Relaxed structures: P63/mmc Ti(0001) on Cmce Bi2TeO6(111)

9 cells of Ti(0001) on 1 of Bi2TeO6(111), with [5-4-10] along [10-1]; the film is strained by −0.5% and −3.6% in the plane and +1.1% along its normal. The learned potential PET-MAD placed the film on the substrate, for up to three pairs of terminations. DFT then relaxed up to 6 Å on each side of the interface, with the rest of the substrate held and the rest of the film rigid, and the same atoms of each slab alone.

The interface (Bi20O60Te10Ti45), relaxed in r2SCAN+rVV10:
135
Lattice="7.591 0 0 -1.8938 8.4611 0 0 0 43.2" pbc="T T F"
O 5.007 4.561 6.772
O 1.85 0.783 7.334
O 5.882 0.809 7.346
Bi 0.14 1.989 7.251
Bi 4.16 2.17 7.311
O 1.673 6.871 7.676
O 2.172 3.449 8.138
O -0.099 4.643 8.168
O 5.749 6.951 8.409
Te 5.538 5.077 8.472
Te 1.807 5.241 8.479
O 5.341 3.182 8.909
O 3.663 5.498 9.101
O 3.793 1.149 9.218
O 0.042 1.195 9.263
Bi 0.048 8.317 9.291
Bi 3.989 8.23 9.427
O 1.3 5.634 10.246
O 5.969 5.063 10.413
Bi 3.827 2.638 10.914
Bi 0.008 2.745 11.047
O 1.903 1.464 11.158
O 5.691 1.461 11.242
O 5.313 7.604 11.412
O 2.243 7.712 11.878
Te 1.878 5.907 12.153
Te 5.673 5.907 12.153
O 1.599 4.069 12.291
O 3.776 5.477 12.252
O -0.013 6.421 12.258
O 5.952 4.194 12.832
O -0.02 1.908 13.073
O 3.776 1.871 13.082
Bi 5.637 0.627 13.33
Bi 1.915 0.644 13.402
O 5.677 6.763 13.903
O 1.882 5.902 14.101
Bi -0.053 3.561 14.602
Bi 3.816 3.577 14.674
O 1.882 2.296 14.931
O 5.677 2.334 14.922
O 3.501 0.011 15.172
O 0.263 0.135 15.714
O 3.784 7.189 15.752
Te 1.886 6.758 15.852
Te 5.681 6.758 15.852
O 5.403 4.921 15.989
O -0.012 6.328 15.95
O 2.164 5.045 16.531
O -0.012 2.722 16.78
O 3.784 2.759 16.772
Bi 1.849 1.478 17.029
Bi 5.718 1.495 17.101
O 1.89 7.614 17.602
O 5.685 6.754 17.8
Bi 3.751 4.412 18.301
Bi 0.029 4.429 18.373
O 5.685 3.148 18.63
O 1.89 3.185 18.621
O 7.305 0.862 18.871
O 0.007 7.979 19.25
O 4.065 0.954 19.515
Te 1.874 7.577 19.548
Te 5.736 7.62 19.571
O 1.699 5.725 19.662
O 3.818 7.177 19.804
O 6.025 5.865 20.251
O 3.759 3.607 20.433
O 0.05 3.613 20.532
Bi 5.666 2.351 20.742
Bi 1.847 2.351 20.843
O 0.42 0.003 21.327
O 1.427 7.52 21.543
Bi 3.872 5.303 21.813
Bi -0.314 5.277 22.183
O 5.655 0.185 22.284
O 5.521 4.011 22.269
O 2.202 4.055 22.618
O 3.492 1.629 22.792
O 0.574 1.892 22.91
O 5.565 6.494 23.039
Te 2.072 8.329 23.166
Te 5.591 8.441 23.269
O -0.023 8.093 24.082
Bi 2.02 2.8 24.303
Bi -0.876 3.91 25.035
O 1.272 6.507 25.941
Ti 0.019 7.949 26.012
O 5.175 0.298 26.121
O 0.676 0.915 26.198
O 3.978 5.717 26.155
Ti 2.815 7.044 26.907
Ti 1.323 2.494 27.113
Ti 6.736 0.493 27.171
Ti 4.031 1.438 27.168
Ti 0.655 5.229 27.205
Ti 5.528 6.128 27.209
Ti 3.434 4.253 27.256
Ti 6.097 3.306 27.551
Ti 2.976 2.589 29.531
Ti 0.319 3.542 29.529
Ti 2.298 5.484 29.47
Ti -0.46 6.365 29.542
Ti 4.393 7.344 29.469
Ti 1.667 8.239 29.454
Ti 0.823 0.752 29.595
Ti 5.641 1.615 29.561
Ti 5.016 4.596 29.582
Ti 6.768 0.487 31.852
Ti 4.027 1.427 31.852
Ti 1.286 2.368 31.852
Ti 6.136 3.308 31.852
Ti 3.396 4.248 31.852
Ti 0.655 5.188 31.852
Ti 5.505 6.128 31.852
Ti 2.764 7.068 31.852
Ti 0.024 8.008 31.852
Ti 0.846 0.74 34.23
Ti 5.697 1.68 34.23
Ti 2.956 2.62 34.23
Ti 0.215 3.56 34.23
Ti 5.065 4.5 34.23
Ti 2.325 5.441 34.23
Ti -0.416 6.381 34.23
Ti 4.434 7.321 34.23
Ti 1.693 8.261 34.23
Ti 6.789 0.474 36.431
Ti 4.048 1.415 36.431
Ti 1.308 2.355 36.431
Ti 6.158 3.295 36.431
Ti 3.417 4.235 36.431
Ti 0.676 5.175 36.431
Ti 5.527 6.115 36.431
Ti 2.786 7.055 36.431
Ti 0.045 7.995 36.431

The strained slab of P63/mmc Ti(0001) alone (Ti45), relaxed in r2SCAN+rVV10:
45
Lattice="7.591 0 0 -1.8938 8.4611 0 0 0 22.4" pbc="T T F"
Ti 6.827 0.504 6.615
Ti 4.088 1.441 6.611
Ti 1.345 2.383 6.605
Ti 6.196 3.324 6.611
Ti 3.455 4.265 6.612
Ti 0.714 5.204 6.614
Ti 5.562 6.142 6.606
Ti 2.824 7.083 6.605
Ti 0.083 8.025 6.611
Ti 0.892 0.744 8.806
Ti 5.739 1.685 8.807
Ti 2.998 2.622 8.802
Ti 0.259 3.56 8.805
Ti 5.11 4.503 8.805
Ti 2.368 5.445 8.806
Ti -0.377 6.385 8.803
Ti 4.476 7.321 8.803
Ti 1.738 8.26 8.804
Ti 6.818 0.499 11.204
Ti 4.077 1.439 11.204
Ti 1.337 2.379 11.204
Ti 6.187 3.319 11.204
Ti 3.446 4.259 11.204
Ti 0.705 5.2 11.204
Ti 5.556 6.14 11.204
Ti 2.815 7.08 11.204
Ti 0.074 8.02 11.204
Ti 0.897 0.752 13.581
Ti 5.747 1.692 13.581
Ti 3.006 2.632 13.581
Ti 0.266 3.572 13.581
Ti 5.116 4.512 13.581
Ti 2.375 5.452 13.581
Ti -0.366 6.392 13.581
Ti 4.485 7.332 13.581
Ti 1.744 8.273 13.581
Ti 6.84 0.486 15.782
Ti 4.099 1.426 15.782
Ti 1.358 2.366 15.782
Ti 6.208 3.307 15.782
Ti 3.468 4.247 15.782
Ti 0.727 5.187 15.782
Ti 5.577 6.127 15.782
Ti 2.836 7.067 15.782
Ti 0.096 8.007 15.782
